Relaxed structures from a DFT study of O3 adsorbed on bare rutile SnO2(110)

They can include metastable forms and reference structures, such as a clean host or a free molecule. Learned potentials proposed many of the starting structures, and made any amorphous part.

A slab (O99Sn48), relaxed in r2SCAN+rVV10 with the first 72 atoms held:
147
Lattice="11.7086 0 0 4.0184 10.9974 0 0 0 30" pbc="T T F"
O 7.163 0.916 5
O 9.784 2.749 5
O 12.405 4.582 5
O 3.318 6.415 5
O 5.939 8.248 5
O 8.56 10.081 5
Sn 5.852 0 6.164
Sn 8.473 1.833 6.164
Sn 11.095 3.666 6.164
Sn 13.716 5.498 6.164
Sn 4.628 7.331 6.164
Sn 7.25 9.164 6.164
O 9.682 0.104 6.285
O 4.644 1.728 6.286
O 12.303 1.937 6.285
O 7.265 3.561 6.286
O 3.216 3.77 6.285
O 9.886 5.394 6.286
O 5.837 5.603 6.285
O 12.507 7.226 6.286
O 8.458 7.436 6.285
O 3.42 9.059 6.286
O 11.079 9.269 6.285
O 6.041 10.892 6.286
Sn 11.706 0 6.57
Sn 2.619 1.833 6.57
Sn 5.24 3.666 6.57
Sn 7.861 5.498 6.57
Sn 10.482 7.331 6.57
Sn 13.104 9.164 6.57
O 7.163 0.916 7.616
O 9.784 2.749 7.616
O 12.405 4.582 7.616
O 3.318 6.415 7.616
O 5.939 8.248 7.616
O 8.56 10.08 7.616
O 11.706 0 8.556
O 2.619 1.833 8.556
O 5.24 3.666 8.556
O 7.861 5.499 8.556
O 10.482 7.332 8.556
O 13.103 9.165 8.556
Sn 7.163 0.916 9.634
Sn 9.784 2.749 9.634
Sn 12.405 4.582 9.634
Sn 3.317 6.415 9.634
Sn 5.939 8.248 9.634
Sn 8.56 10.081 9.634
O 9.226 0.756 9.745
O 5.099 1.077 9.744
O 11.848 2.589 9.745
O 7.72 2.91 9.744
O 2.76 4.421 9.745
O 10.341 4.743 9.744
O 5.381 6.254 9.745
O 12.962 6.576 9.744
O 8.002 8.087 9.745
O 3.875 8.409 9.744
O 10.623 9.92 9.745
O 6.496 10.242 9.744
Sn 1.308 0.916 9.898
Sn 3.929 2.749 9.898
Sn 6.551 4.582 9.898
Sn 9.172 6.415 9.898
Sn 11.793 8.248 9.898
Sn 14.414 10.081 9.898
O 11.706 0 11.166
O 2.619 1.833 11.166
O 5.24 3.666 11.166
O 7.861 5.498 11.166
O 10.482 7.331 11.166
O 13.104 9.164 11.166
O 7.132 0.916 11.723
O 9.788 2.749 11.714
O 12.406 4.58 11.72
O 3.316 6.411 11.715
O 5.949 8.277 11.723
O 8.551 10.095 11.742
Sn 8.467 1.83 12.967
Sn 11.091 3.669 12.987
Sn 13.713 5.504 12.987
Sn 4.631 7.338 12.967
Sn 7.263 9.176 13.039
Sn 9.855 10.991 13.044
O 9.639 0.16 13.11
O 12.265 1.996 13.149
O 7.305 3.509 13.135
O 3.171 3.826 13.147
O 9.925 5.338 13.141
O 5.8 5.666 13.11
O 12.546 7.172 13.141
O 8.42 7.489 13.141
O 3.453 9.003 13.134
O 11.04 9.322 13.142
O 4.67 1.684 13.183
Sn 2.614 1.84 13.248
Sn 5.244 3.679 13.228
Sn 7.86 5.503 13.25
O 6.074 10.852 13.184
Sn 15.713 10.996 13.226
Sn 10.48 7.335 13.253
Sn 13.098 9.168 13.251
O 7.198 0.916 14.315
O 9.789 2.741 14.324
O 12.407 4.579 14.329
O 3.323 6.408 14.325
O 5.921 8.229 14.316
O 8.564 10.069 14.406
O 11.631 0.017 15.237
O 5.24 3.759 15.237
O 2.572 1.891 15.307
O 7.861 5.496 15.268
O 10.495 7.317 15.268
O 13.102 9.167 15.27
Sn 7.166 0.929 16.297
Sn 9.785 2.752 16.309
Sn 12.396 4.595 16.31
Sn 3.316 6.41 16.309
Sn 5.926 8.247 16.296
O 5.151 1.1 16.377
O 7.922 8.121 16.55
Sn 8.552 10.096 16.479
O 6.468 10.199 16.462
O 9.193 0.823 16.623
Sn 1.247 0.87 16.604
O 11.827 2.643 16.621
Sn 3.998 2.78 16.608
O 7.761 2.868 16.578
O 2.716 4.454 16.621
O 10.379 4.684 16.6
O 5.33 6.309 16.627
O 13.006 6.519 16.601
O 3.901 8.354 16.578
O 10.617 10.009 16.573
Sn 6.567 4.601 16.728
Sn 9.158 6.436 16.714
Sn 11.778 8.267 16.718
Sn 14.39 10.07 16.73
O 2.635 1.808 17.859
O 5.242 3.651 17.864
O 7.88 5.492 17.896
O 10.475 7.339 17.877
O 13.107 9.139 17.898
O 4.025 10.996 17.865
O 8.594 10.352 18.531
O 7.31 10.747 19.064
O 3.223 1.002 19.247

A slab (O99Sn48), relaxed in r2SCAN+rVV10 with the first 72 atoms held:
147
Lattice="11.7086 0 0 4.0184 10.9974 0 0 0 30" pbc="T T F"
O 7.163 0.916 5
O 9.784 2.749 5
O 12.405 4.582 5
O 3.318 6.415 5
O 5.939 8.248 5
O 8.56 10.081 5
Sn 5.852 0 6.164
Sn 8.473 1.833 6.164
Sn 11.095 3.666 6.164
Sn 13.716 5.498 6.164
Sn 4.628 7.331 6.164
Sn 7.25 9.164 6.164
O 9.682 0.104 6.285
O 4.644 1.728 6.286
O 12.303 1.937 6.285
O 7.265 3.561 6.286
O 3.216 3.77 6.285
O 9.886 5.394 6.286
O 5.837 5.603 6.285
O 12.507 7.226 6.286
O 8.458 7.436 6.285
O 3.42 9.059 6.286
O 11.079 9.269 6.285
O 6.041 10.892 6.286
Sn 11.706 0 6.57
Sn 2.619 1.833 6.57
Sn 5.24 3.666 6.57
Sn 7.861 5.498 6.57
Sn 10.482 7.331 6.57
Sn 13.104 9.164 6.57
O 7.163 0.916 7.616
O 9.784 2.749 7.616
O 12.405 4.582 7.616
O 3.318 6.415 7.616
O 5.939 8.248 7.616
O 8.56 10.08 7.616
O 11.706 0 8.556
O 2.619 1.833 8.556
O 5.24 3.666 8.556
O 7.861 5.499 8.556
O 10.482 7.332 8.556
O 13.103 9.165 8.556
Sn 7.163 0.916 9.634
Sn 9.784 2.749 9.634
Sn 12.405 4.582 9.634
Sn 3.317 6.415 9.634
Sn 5.939 8.248 9.634
Sn 8.56 10.081 9.634
O 9.226 0.756 9.745
O 5.099 1.077 9.744
O 11.848 2.589 9.745
O 7.72 2.91 9.744
O 2.76 4.421 9.745
O 10.341 4.743 9.744
O 5.381 6.254 9.745
O 12.962 6.576 9.744
O 8.002 8.087 9.745
O 3.875 8.409 9.744
O 10.623 9.92 9.745
O 6.496 10.242 9.744
Sn 1.308 0.916 9.898
Sn 3.929 2.749 9.898
Sn 6.551 4.582 9.898
Sn 9.172 6.415 9.898
Sn 11.793 8.248 9.898
Sn 14.414 10.081 9.898
O 11.706 0 11.166
O 2.619 1.833 11.166
O 5.24 3.666 11.166
O 7.861 5.498 11.166
O 10.482 7.331 11.166
O 13.104 9.164 11.166
O 7.153 0.922 11.719
O 9.78 2.756 11.719
O 12.4 4.589 11.719
O 3.315 6.427 11.719
O 5.939 8.262 11.724
O 8.546 10.086 11.724
Sn 8.469 1.836 12.983
Sn 11.091 3.671 12.986
Sn 13.714 5.504 12.984
Sn 4.631 7.336 12.991
Sn 7.246 9.169 13.019
Sn 9.865 10.996 12.991
O 9.636 0.164 13.12
O 12.26 1.999 13.128
O 7.302 3.507 13.149
O 3.175 3.834 13.12
O 9.923 5.34 13.149
O 5.796 5.658 13.128
O 12.545 7.173 13.149
O 8.418 7.492 13.14
O 11.041 9.326 13.127
Sn 11.697 0.008 13.241
O 4.679 1.678 13.157
Sn 2.615 1.845 13.241
Sn 5.237 3.671 13.248
Sn 7.856 5.504 13.248
Sn 10.479 7.337 13.248
O 3.455 9.009 13.157
Sn 13.099 9.169 13.248
O 6.072 10.847 13.165
O 7.176 0.911 14.329
O 9.789 2.744 14.332
O 12.408 4.576 14.332
O 3.318 6.401 14.329
O 5.936 8.217 14.336
O 8.59 10.072 14.336
O 11.635 0.062 15.258
O 2.585 1.921 15.258
O 5.222 3.7 15.267
O 7.857 5.496 15.267
O 10.486 7.334 15.268
O 13.078 9.193 15.268
Sn 7.166 0.917 16.312
Sn 9.78 2.756 16.314
Sn 12.4 4.588 16.314
Sn 3.315 6.412 16.312
Sn 5.927 8.274 16.341
Sn 8.539 10.1 16.341
O 6.503 10.231 16.307
Sn 1.311 0.913 16.644
O 5.143 1.045 16.552
O 11.808 2.646 16.65
O 7.754 2.863 16.587
O 10.376 4.693 16.597
O 5.33 6.323 16.626
O 12.994 6.527 16.588
O 7.956 8.153 16.554
O 3.89 8.357 16.552
O 10.577 9.992 16.626
O 9.194 0.823 16.653
Sn 3.938 2.755 16.708
O 2.708 4.475 16.653
Sn 6.541 4.597 16.718
Sn 9.159 6.433 16.698
Sn 11.782 8.262 16.718
Sn 14.406 10.075 16.709
O 2.662 1.738 17.865
O 5.243 3.662 17.887
O 7.857 5.516 17.883
O 10.467 7.341 17.883
O 13.106 9.161 17.887
O 4.091 10.924 17.865
O 6.126 8.819 18.676
O 7.962 10.102 18.675
O 7.02 9.495 19.305
